Relaxed point defects in Al17P18H3 (Cm)

Each is one defect in a periodic cell, named by the atoms that it adds and removes. Nearby atoms may have rearranged, and its site needn't be the most stable one. Unless it was free, the lattice is the bulk crystal's, which may come from another functional.

H in place of one P atom (Al34H7P35, charge -4), loosely relaxed in r2SCAN:
76
Lattice="-10.073 5.8194 -0.0206 -10.073 -5.8194 -0.0206 -3.3319 5.8194 12.7483" pbc="T T T"
Al -10.033 -1.87 0.006
Al -16.803 -1.829 -0.025
Al -13.417 -0.009 0.007
Al -3.401 1.934 0.044
Al -13.476 3.856 0.022
Al -6.707 0.027 0.096
Al -10 1.91 0.083
H -9.966 5.828 1.194
P -10.064 -1.93 2.393
P -13.396 -0.022 2.404
P -3.36 1.928 2.417
P -16.773 1.951 2.35
P -13.414 3.864 2.396
P -6.717 3.878 2.356
P -6.715 0.08 2.491
P -9.969 1.944 2.465
P -10.053 5.819 2.605
Al -11.214 -3.833 3.238
Al -14.594 -1.943 3.207
Al -7.794 -1.904 3.156
Al -17.81 -0.007 3.214
Al -14.538 1.919 3.185
Al -11.182 3.81 3.248
Al -11.157 0.033 3.272
Al -4.457 -0.022 3.295
Al -7.784 2.037 3.74
H -8.705 1.118 5.021
P -17.971 3.775 5.532
P -11.213 0.05 5.647
P -14.512 1.915 5.58
P -11.088 3.808 5.606
P -4.643 3.805 5.609
P -14.518 5.746 5.584
P -7.796 5.821 5.599
P -11.205 7.779 5.609
H -6.645 1.41 5.794
H -17.284 4.902 6.025
Al -7.179 3.46 6.076
Al -3.425 1.871 6.326
Al -9.518 2.046 6.29
Al -13.35 3.893 6.317
Al -10.047 5.811 6.341
Al -10.137 -1.897 6.401
Al -13.475 -0.108 6.359
Al -16.755 1.903 6.366
H -7.043 1.369 6.528
P -10.052 1.901 8.748
P -6.765 3.805 8.652
P -13.395 3.871 8.736
P -16.784 5.78 8.738
P -13.422 7.718 8.726
P -13.426 -0.049 8.784
P -16.796 1.916 8.758
P -20.144 3.864 8.776
P -10.064 5.798 8.758
Al -14.534 1.936 9.457
Al -4.549 3.822 9.458
Al -7.801 5.738 9.527
Al -14.6 5.796 9.527
Al -11.161 0.014 9.637
Al -7.812 1.866 9.564
Al -11.152 3.823 9.55
Al -17.868 3.917 9.562
Al -11.19 7.738 9.564
P -14.601 2.112 11.867
P -14.612 9.512 11.863
P -17.872 3.872 11.956
P -11.125 3.897 11.967
P -21.328 5.835 11.958
P -7.805 5.808 11.955
P -14.497 5.853 11.959
P -17.879 7.749 11.962
P -11.123 7.785 11.96
H -13.905 10.663 12.247
H -13.784 1.027 12.268
Al -20.141 7.687 12.69

H in place of one P atom (Al34H7P35, charge -6), loosely relaxed in r2SCAN:
76
Lattice="-10.073 5.8194 -0.0206 -10.073 -5.8194 -0.0206 -3.3319 5.8194 12.7483" pbc="T T T"
Al -10.067 1.946 0.039
Al -6.69 0.028 0.059
H -10.122 5.838 1.134
P -16.782 1.956 2.349
P -6.717 3.896 2.339
P -10.068 -1.915 2.384
P -13.401 -0.02 2.385
P -9.97 1.946 2.447
P -3.36 1.94 2.391
P -13.406 3.868 2.373
P -6.714 0.091 2.466
P -10.069 5.832 2.595
Al -7.802 -1.89 3.137
Al -11.211 -3.833 3.22
Al -14.594 -1.944 3.196
Al -17.843 -0.001 3.187
Al -14.535 1.931 3.162
Al -11.171 3.825 3.233
Al -11.157 0.043 3.256
Al -4.45 -0.016 3.265
Al -7.788 2.052 3.724
H -8.709 1.125 5.016
P -17.98 3.772 5.523
P -11.223 0.056 5.639
P -14.512 1.919 5.565
P -11.095 3.795 5.602
P -4.643 3.804 5.602
P -14.506 5.749 5.562
P -7.803 5.839 5.582
P -11.205 7.785 5.604
H -6.652 1.405 5.776
H -17.297 4.901 6.018
Al -7.191 3.465 6.069
Al -3.424 1.874 6.331
Al -9.516 2.048 6.297
Al -13.352 3.895 6.328
Al -10.053 5.807 6.329
Al -10.149 -1.891 6.4
Al -13.48 -0.108 6.368
Al -16.752 1.903 6.374
H -7.04 1.375 6.51
P -10.048 1.899 8.749
P -6.743 3.804 8.652
P -13.398 3.872 8.739
P -13.433 7.707 8.724
P -13.457 -0.047 8.772
P -16.789 1.912 8.76
P -20.134 3.868 8.77
P -16.784 5.783 8.752
P -10.056 5.802 8.751
Al -11.155 3.825 9.548
Al -7.786 5.729 9.538
Al -11.189 0.016 9.621
Al -7.802 1.875 9.577
Al -14.533 1.951 9.577
Al -4.545 3.8 9.571
Al -17.855 3.915 9.579
Al -14.606 5.789 9.567
Al -11.2 7.743 9.561
P -14.564 2.107 11.891
P -21.27 5.846 11.922
P -14.589 9.496 11.876
P -17.905 3.86 11.965
P -11.139 3.908 11.962
P -14.483 5.838 11.977
P -7.776 5.807 11.959
P -17.905 7.757 11.967
P -11.147 7.778 11.959
H -13.725 0.365 12.535
H -13.798 11.163 12.495
Al -16.713 1.965 12.709
Al -13.42 3.891 12.712
Al -20.15 3.991 12.7
Al -16.751 5.81 12.711
Al -20.148 7.697 12.673
Al -16.723 9.644 12.711

H in place of one P atom (Al34H7P35, charge +1, atomic moments summing to 0.3 μB), loosely relaxed in r2SCAN:
76
Lattice="-10.073 5.8194 -0.0206 -10.073 -5.8194 -0.0206 -3.3319 5.8194 12.7483" pbc="T T T"
Al -3.422 -1.944 -0.003
Al -13.437 0.003 -0.012
Al -6.72 0.018 -0.015
Al -10.033 1.935 -0.009
H -9.991 5.816 1.143
P -10.089 -1.923 2.348
P -16.787 1.936 2.321
P -13.423 3.856 2.35
P -6.682 3.927 2.304
P -13.401 -0.002 2.381
P -6.707 0.002 2.396
P -10.019 1.957 2.392
P -3.362 1.953 2.357
P -10.078 5.824 2.557
Al -7.843 -1.956 3.093
Al -14.555 -1.93 3.147
Al -17.858 0.005 3.146
Al -4.45 -0.005 3.096
Al -14.561 1.927 3.137
Al -7.742 2.011 3.136
Al -11.222 -3.824 3.166
Al -11.159 0.032 3.175
Al -11.206 3.838 3.185
P -14.552 1.921 5.534
P -18.004 3.708 5.466
P -14.373 5.825 5.461
P -7.887 5.777 5.546
P -11.205 7.818 5.546
P -11.121 0.094 5.574
P -11.206 3.914 5.566
P -4.589 3.852 5.562
H -17.326 4.85 5.927
H -15.724 5.912 5.884
H -8.362 2.521 6.241
Al -16.774 1.848 6.349
Al -6.918 3.769 6.303
Al -10.124 -1.897 6.39
Al -13.44 -0.014 6.357
Al -3.351 1.993 6.36
Al -13.432 3.834 6.366
Al -10.119 5.864 6.367
Al -10.069 2.072 6.491
H -16.827 5.906 7.521
P -13.443 -0.027 8.745
P -16.814 1.919 8.716
P -6.779 3.825 8.687
P -20.178 3.891 8.739
P -13.45 3.878 8.731
P -10.1 5.816 8.746
P -13.433 7.741 8.708
P -10.128 1.932 8.829
P -16.819 5.824 8.931
Al -14.567 1.93 9.468
Al -17.957 3.826 9.55
Al -4.525 3.845 9.455
Al -7.855 5.791 9.518
Al -11.2 7.762 9.547
Al -7.903 1.973 9.633
Al -11.219 3.895 9.576
Al -14.515 5.824 9.557
Al -11.219 -0.014 9.665
P -14.613 2.106 11.847
P -14.635 9.55 11.826
P -17.887 3.892 11.918
P -7.817 5.82 11.914
P -14.528 5.862 11.935
P -11.148 7.786 11.929
P -11.165 3.896 11.954
P -21.387 5.829 11.965
P -17.919 7.757 11.97
H -13.792 1.023 12.249
H -13.918 10.695 12.206
Al -20.161 3.985 12.638
Al -13.399 3.949 12.716
Al -20.191 7.683 12.669
Al -6.744 7.765 12.731

H in place of one P atom (Al34H7P35, charge -1, atomic moments summing to 0.3 μB), loosely relaxed in r2SCAN:
76
Lattice="-10.073 5.8194 -0.0206 -10.073 -5.8194 -0.0206 -3.3319 5.8194 12.7483" pbc="T T T"
Al -10.058 -1.896 -0.007
Al -13.425 -0.01 -0.002
Al -6.719 -0.004 0.027
Al -10.029 1.922 0.03
Al -3.41 1.918 0.027
Al -13.494 3.862 0.019
H -10.002 5.791 1.173
P -16.783 1.902 2.34
P -6.667 3.883 2.304
P -10.085 -1.957 2.374
P -13.393 -0.015 2.389
P -6.705 -0.01 2.421
P -10.011 1.947 2.417
P -3.37 1.912 2.403
P -13.444 3.868 2.396
P -10.073 5.795 2.584
Al -7.829 -1.975 3.119
Al -11.226 -3.858 3.215
Al -14.538 -1.947 3.185
Al -17.843 -0.048 3.174
Al -11.149 0.013 3.198
Al -14.551 1.914 3.169
Al -7.741 1.988 3.234
Al -11.223 3.815 3.233
Al -4.473 -0.014 3.303
H -7.194 2.334 4.796
P -17.988 3.645 5.486
P -11.111 0.05 5.592
P -14.528 1.921 5.56
P -11.252 3.875 5.603
P -4.486 3.866 5.586
P -7.831 5.646 5.566
P -14.699 5.841 5.605
P -11.195 7.756 5.589
H -17.205 4.732 5.925
Al -6.842 3.532 6.241
Al -16.764 1.756 6.329
Al -13.516 3.972 6.314
Al -13.478 7.686 6.296
Al -10.115 -1.943 6.396
Al -13.399 -0.028 6.354
H -8.428 2.469 6.396
Al -10.08 5.79 6.356
Al -10.043 2.034 6.456
H -16.676 5.901 7.512
P -16.801 1.891 8.713
P -6.737 3.818 8.686
P -13.444 3.879 8.722
P -13.416 7.729 8.708
P -13.419 -0.036 8.761
P -10.125 1.913 8.831
P -20.163 3.87 8.754
P -10.07 5.791 8.756
P -16.795 5.816 8.93
Al -14.55 1.928 9.46
Al -17.927 3.815 9.537
Al -4.511 3.833 9.469
Al -7.816 5.753 9.534
Al -11.192 7.733 9.549
Al -7.883 1.976 9.608
Al -11.215 3.871 9.569
Al -14.498 5.818 9.577
Al -11.199 -0.02 9.676
P -14.615 2.09 11.854
P -17.864 3.868 11.918
P -7.818 5.802 11.938
P -11.142 7.762 11.941
P -14.632 9.533 11.853
P -11.159 3.873 11.962
P -21.357 5.802 11.979
P -14.509 5.842 11.962
P -17.903 7.744 11.968
H -13.908 10.666 12.248
H -13.79 1.008 12.254
Al -20.137 3.955 12.656
Al -20.172 7.663 12.686

H in place of one P atom (Al34H7P35, charge -3, atomic moments summing to 0.3 μB), loosely relaxed in r2SCAN:
76
Lattice="-10.073 5.8194 -0.0206 -10.073 -5.8194 -0.0206 -3.3319 5.8194 12.7483" pbc="T T T"
Al -16.843 -1.87 -0.007
Al -10.049 -1.899 0.002
Al -13.448 -0.036 0.011
Al -6.728 -0.008 0.045
Al -10.062 1.864 -0.001
Al -13.491 3.843 0.026
Al -3.421 1.924 0.053
H -9.924 5.844 1.203
P -10.081 -1.955 2.39
P -13.441 -0.063 2.415
P -6.705 -0.002 2.435
P -16.791 1.897 2.37
P -10.091 1.905 2.363
P -3.376 1.911 2.428
P -13.431 3.844 2.4
P -6.76 3.831 2.421
P -10.073 5.806 2.611
Al -7.822 -1.962 3.156
Al -14.551 1.896 3.196
Al -11.202 3.805 3.242
Al -11.231 -3.844 3.253
Al -14.608 -1.983 3.255
Al -17.853 -0.029 3.273
Al -11.197 -0.013 3.263
Al -4.446 -0.039 3.302
Al -7.889 1.907 3.337
H -8.511 1.447 4.842
P -17.959 3.81 5.527
P -11.128 0.108 5.631
P -14.494 1.922 5.584
P -11.068 3.836 5.598
P -4.638 3.826 5.649
P -14.483 5.745 5.583
P -7.811 5.891 5.645
P -11.206 7.817 5.622
H -6.361 1.341 5.849
H -17.284 4.978 5.936
Al -13.415 -0.079 6.349
Al -3.419 1.882 6.341
Al -9.476 2.143 6.331
Al -7.135 3.638 6.339
Al -13.331 3.887 6.325
Al -10.118 -1.865 6.406
H -6.885 1.439 6.444
Al -16.731 1.959 6.389
Al -10.068 5.85 6.355
P -13.397 3.874 8.735
P -16.814 5.787 8.728
P -13.437 7.704 8.735
P -13.407 -0.032 8.766
P -16.797 1.934 8.771
P -10.044 1.903 8.764
P -6.743 3.823 8.763
P -20.138 3.87 8.777
P -10.074 5.802 8.767
Al -14.533 1.938 9.461
Al -4.501 3.839 9.467
Al -14.636 5.781 9.507
Al -7.815 5.772 9.545
Al -11.156 0.009 9.644
Al -7.817 1.851 9.598
Al -11.157 3.819 9.551
Al -17.875 3.93 9.576
Al -11.199 7.747 9.552
P -14.62 2.091 11.87
P -14.537 5.797 11.933
P -14.627 9.513 11.856
P -17.914 3.848 11.977
P -11.144 3.86 11.962
P -21.345 5.807 11.972
P -7.82 5.798 11.961
P -17.896 7.733 11.984
P -11.159 7.759 11.955
H -13.818 0.997 12.277
H -13.881 10.623 12.3
Al -20.157 7.656 12.707

H in place of one P atom (Al34H7P35, charge -5, atomic moments summing to 0.3 μB), loosely relaxed in r2SCAN:
76
Lattice="-10.073 5.8194 -0.0206 -10.073 -5.8194 -0.0206 -3.3319 5.8194 12.7483" pbc="T T T"
Al -16.864 -1.864 -0.034
Al -13.46 -0.04 -0.024
Al -6.722 -0.002 0.008
H -10.108 5.835 1.166
P -10.157 1.889 2.311
P -10.096 -1.953 2.376
P -13.468 -0.068 2.408
P -6.698 -0.014 2.41
P -16.795 1.898 2.367
P -3.379 1.924 2.397
P -13.42 3.836 2.367
P -6.773 3.828 2.415
P -10.083 5.811 2.623
Al -7.843 -1.964 3.135
Al -11.235 -3.852 3.243
Al -17.882 -0.023 3.25
Al -14.549 1.908 3.186
Al -7.948 1.887 3.175
Al -11.194 3.815 3.241
Al -14.615 -1.996 3.255
Al -11.225 -0.032 3.259
Al -4.419 -0.042 3.268
H -8.444 1.627 4.749
P -17.968 3.822 5.515
P -11.167 0.085 5.622
P -14.496 1.908 5.583
P -11.022 3.806 5.603
P -14.404 5.706 5.554
P -7.814 5.905 5.638
P -11.208 7.812 5.62
P -4.666 3.8 5.66
H -6.361 1.143 5.762
H -17.31 4.995 5.941
H -6.921 1.362 6.235
Al -9.372 2.169 6.346
Al -13.284 3.847 6.346
Al -13.487 7.685 6.343
Al -10.138 -1.866 6.401
Al -13.427 -0.107 6.362
Al -16.735 1.973 6.4
Al -7.109 3.726 6.442
Al -10.079 5.842 6.362
P -13.394 3.867 8.742
P -16.814 5.804 8.721
P -13.446 7.706 8.745
P -13.428 -0.027 8.764
P -16.797 1.942 8.776
P -10.031 1.921 8.754
P -20.137 3.872 8.768
P -6.72 3.852 8.819
P -10.072 5.799 8.776
Al -14.639 5.773 9.54
Al -11.165 0.025 9.618
Al -7.812 1.865 9.623
Al -14.537 1.953 9.576
Al -11.16 3.813 9.571
Al -4.484 3.835 9.598
Al -17.871 3.941 9.59
Al -7.815 5.792 9.586
Al -11.208 7.752 9.561
P -14.608 2.101 11.88
P -21.269 5.826 11.924
P -14.537 5.785 11.943
P -14.595 9.549 11.883
P -17.958 3.842 11.988
P -11.164 3.874 11.977
P -7.801 5.806 11.988
P -17.918 7.746 12.005
P -11.195 7.76 11.965
H -13.765 11.219 12.549
H -13.714 0.371 12.583
Al -16.743 1.963 12.714
Al -13.445 3.866 12.709
Al -20.16 7.67 12.687
Al -13.486 7.736 12.68
Al -16.732 9.641 12.708
